Relaxed structures: Fm-3m SrF2(110) on Pnma La2TiO5(100)

2 cells of SrF2(110) on 1 of La2TiO5(100), with [1-10] along [010]; the film is strained by −1.5% and −4.0% in the plane and +2.5% along its normal. The learned potential PET-MAD placed the film on the substrate, for up to three pairs of terminations. DFT then relaxed up to 6 Å on each side of the interface, with the rest of the substrate held and the rest of the film rigid, and the same atoms of each slab alone.

The interface (36 F, 16 La, 40 O, 18 Sr and 8 Ti atoms), relaxed in r2SCAN+rVV10:
118
Lattice="3.9194 0 0 0 11.378 0 0 0 53.76" pbc="T T F"
O 1.032 2.656 7.188
O 2.152 6.862 7.19
La 1.006 8.632 7.891
La 1.021 4.947 8.041
Ti 1.013 1.663 8.605
O 1.003 11.027 8.808
O 2.96 1.522 9.19
O 2.921 8.739 9.191
O 2.931 5.195 9.435
O 0.915 7.019 9.652
O 0.998 3.172 9.752
Ti 2.892 6.992 10.026
La 2.953 10.841 10.438
La 2.953 3.267 11.042
O 2.911 7.204 11.772
O 0.986 10.202 11.902
O 2.939 1.163 12.156
O 0.98 3.755 12.472
La 0.98 8.131 13.116
La 0.98 0.696 13.557
Ti 0.98 4.234 14.191
O 2.939 8.293 14.472
O 0.98 6.08 14.558
O 2.939 4.272 14.677
O 0.98 9.961 14.948
O 2.939 0.391 15.067
O 0.98 2.604 15.153
Ti 2.939 9.923 15.434
La 2.939 6.385 16.068
La 2.939 2.442 16.509
O 2.939 9.444 17.153
O 0.98 6.853 17.47
O 2.939 4.526 17.654
O 0.98 1.934 17.97
La 0.98 8.936 18.614
La 0.98 4.993 19.055
Ti 0.98 1.455 19.689
O 2.939 8.774 19.97
O 0.98 10.988 20.056
O 2.939 1.417 20.175
O 0.98 7.106 20.446
O 2.939 5.298 20.565
O 0.98 3.085 20.651
Ti 2.939 7.144 20.932
La 2.939 10.682 21.566
La 2.939 3.247 22.007
O 2.939 7.623 22.651
O 0.98 10.235 22.935
O 2.94 1.153 23.144
O 0.98 3.591 23.605
La 0.98 8.146 24.076
La 0.98 0.702 24.535
Ti 0.98 4.224 25.291
O 0.981 6.083 25.308
O 2.94 8.187 25.497
O 2.94 4.199 25.67
O 0.981 9.947 25.864
O 2.94 0.4 26.122
O 0.98 2.478 26.253
Ti 2.937 9.865 26.405
La 2.939 6.268 26.953
La 2.939 2.415 27.422
O 0.981 4.913 27.615
O 2.938 9.37 28.056
F 2.938 0.785 29.278
F 2.94 6.372 29.584
Sr 0.978 10.331 29.626
F 2.94 3.419 29.719
Sr 0.98 4.87 29.987
F 2.938 9.704 30.729
F 0.979 0.407 31.673
Sr 2.939 1.798 31.782
F 0.979 3.292 31.846
F 0.979 6.123 31.966
Sr 2.938 7.644 31.988
F 0.979 8.884 32.111
F 2.939 0.513 33.901
F 2.939 3.22 33.919
Sr 0.979 10.409 33.945
Sr 0.979 4.683 34.001
F 2.939 6.14 33.996
F 2.939 8.972 34.071
F 0.979 0.398 36.062
Sr 2.939 1.857 36.062
F 0.979 3.316 36.062
F 0.979 6.087 36.062
Sr 2.939 7.546 36.062
F 0.979 9.005 36.062
F 2.939 0.471 38.155
F 2.939 3.243 38.155
Sr 0.979 4.702 38.155
F 2.939 6.16 38.155
F 2.939 8.932 38.155
Sr 0.979 10.39 38.155
F 0.979 0.398 40.248
Sr 2.939 1.857 40.248
F 0.979 3.316 40.247
F 0.979 6.087 40.248
Sr 2.939 7.546 40.248
F 0.979 9.005 40.247
F 2.939 0.475 42.349
Sr 0.979 4.701 42.319
F 2.939 6.164 42.349
Sr 0.979 10.39 42.319
F 2.939 3.236 42.35
F 2.939 8.925 42.35
F 0.98 0.396 44.408
F 0.979 3.317 44.408
F 0.98 6.085 44.408
F 0.979 9.006 44.408
Sr 2.938 1.857 44.492
Sr 2.938 7.546 44.492
Sr 0.98 4.7 46.379
Sr 0.98 10.389 46.379
F 2.941 0.397 46.518
F 2.941 3.313 46.525
F 2.941 6.086 46.518
F 2.941 9.002 46.525

The strained slab of Fm-3m SrF2(110) alone (36 F and 18 Sr atoms), relaxed in r2SCAN+rVV10:
54
Lattice="3.9194 0 0 0 11.378 0 0 0 30.24" pbc="T T F"
F 2.941 0.395 6.757
F 2.941 3.311 6.75
F 2.941 6.084 6.757
F 2.941 9 6.75
Sr 0.98 4.698 6.895
Sr 0.98 10.387 6.895
Sr 2.938 1.855 8.782
Sr 2.938 7.544 8.782
F 0.98 0.395 8.867
F 0.98 3.315 8.867
F 0.98 6.084 8.867
F 0.98 9.004 8.867
F 2.939 0.473 10.927
F 2.939 3.234 10.926
F 2.939 6.162 10.927
F 2.939 8.923 10.926
Sr 0.979 4.699 10.955
Sr 0.979 10.388 10.955
F 0.979 0.396 13.028
Sr 2.939 1.855 13.027
F 0.979 3.313 13.027
F 0.979 6.085 13.028
Sr 2.939 7.544 13.027
F 0.979 9.002 13.027
F 2.939 0.469 15.12
F 2.939 3.24 15.12
Sr 0.979 4.699 15.12
F 2.939 6.158 15.12
F 2.939 8.929 15.12
Sr 0.979 10.388 15.12
F 0.979 0.396 17.213
Sr 2.939 1.855 17.213
F 0.979 3.313 17.212
F 0.979 6.085 17.213
Sr 2.939 7.544 17.213
F 0.979 9.002 17.212
F 2.939 0.472 19.314
F 2.939 3.234 19.315
Sr 0.979 4.699 19.284
F 2.939 6.162 19.314
F 2.939 8.923 19.315
Sr 0.979 10.388 19.284
F 0.98 0.394 21.373
F 0.98 3.314 21.373
F 0.98 6.083 21.373
F 0.98 9.003 21.373
Sr 2.938 1.854 21.457
Sr 2.938 7.543 21.457
Sr 0.981 4.697 23.344
Sr 0.981 10.386 23.344
F 2.941 0.394 23.483
F 2.941 3.31 23.49
F 2.941 6.083 23.483
F 2.941 8.999 23.49
